Relaxed crystal structures

Zn(CN)2 (P-43m), relaxed in r2SCANh:
{"group": "P-43m", "cell": {"a": 5.889}, "sites": [["Zn", "1a", 0, 0, 0], ["Zn", "1b", 0.5, 0.5, 0.5], ["C", "4e", 0.1962, 0.1962, 0.1962], ["N", "4e", 0.3089, 0.3089, 0.3089]]}

K2ZnGeO4 (I-4), relaxed in r2SCANh:
{"group": "I-4", "cell": {"a": 5.685, "c": 7.452}, "sites": [["Zn", "2a", 0, 0, 0], ["Ge", "2c", 0, 0.5, 0.25], ["K", "2b", 0, 0, 0.5], ["K", "2d", 0, 0.5, 0.75], ["O", "8g", 0.13, 0.2733, 0.1243]]}

K2ZnSiO4 (I-4), relaxed in r2SCANh:
{"group": "I-4", "cell": {"a": 5.555, "c": 7.423}, "sites": [["Zn", "2a", 0, 0, 0], ["Si", "2c", 0, 0.5, 0.25], ["K", "2b", 0, 0, 0.5], ["K", "2d", 0, 0.5, 0.75], ["O", "8g", 0.1148, 0.2822, 0.1295]]}

Rb2ZnSiO4 (I-4), relaxed in r2SCANh:
{"group": "I-4", "cell": {"a": 5.677, "c": 7.671}, "sites": [["Zn", "2a", 0, 0, 0], ["Si", "2c", 0, 0.5, 0.25], ["Rb", "2b", 0, 0, 0.5], ["Rb", "2d", 0, 0.5, 0.75], ["O", "8g", 0.0906, 0.2788, 0.1314]]}

Cs2ZnSiO4 (I-4), relaxed in r2SCANh:
{"group": "I-4", "cell": {"a": 5.798, "c": 8.08}, "sites": [["Zn", "2a", 0, 0, 0], ["Si", "2c", 0, 0.5, 0.25], ["Cs", "2b", 0, 0, 0.5], ["Cs", "2d", 0, 0.5, 0.75], ["O", "8g", 0.0493, 0.2741, 0.1345]]}

K2ZnTiO4 (I-4), relaxed in r2SCANh:
{"group": "I-4", "cell": {"a": 5.689, "c": 7.825}, "sites": [["Zn", "2a", 0, 0, 0], ["Ti", "2c", 0, 0.5, 0.25], ["K", "2b", 0, 0, 0.5], ["K", "2d", 0, 0.5, 0.75], ["O", "8g", 0.1317, 0.2666, 0.1242]]}

Cs2ZnSiO4 (Fmm2), relaxed in r2SCANh:
{"group": "Fmm2", "cell": {"a": 5.917, "b": 12.436, "c": 8.967}, "sites": [["Cs", "8c", 0, 0.1526, 0], ["Zn", "4a", 0, 0, 0.3532], ["Si", "4a", 0, 0, 0.6416], ["O", "8c", 0, 0.1036, 0.5272], ["O", "8d", 0.2249, 0, 0.7451]]}

Cs2ZnSiO4 (Imm2), relaxed in r2SCANh:
{"group": "Imm2", "cell": {"a": 6.197, "b": 10.892, "c": 5.06}, "sites": [["Zn", "2a", 0, 0, 0], ["Si", "2a", 0, 0, 0.4983], ["O", "4c", 0.2066, 0, 0.2972], ["O", "4d", 0, 0.1177, 0.7023], ["Cs", "4d", 0, 0.32, 0.1004]]}
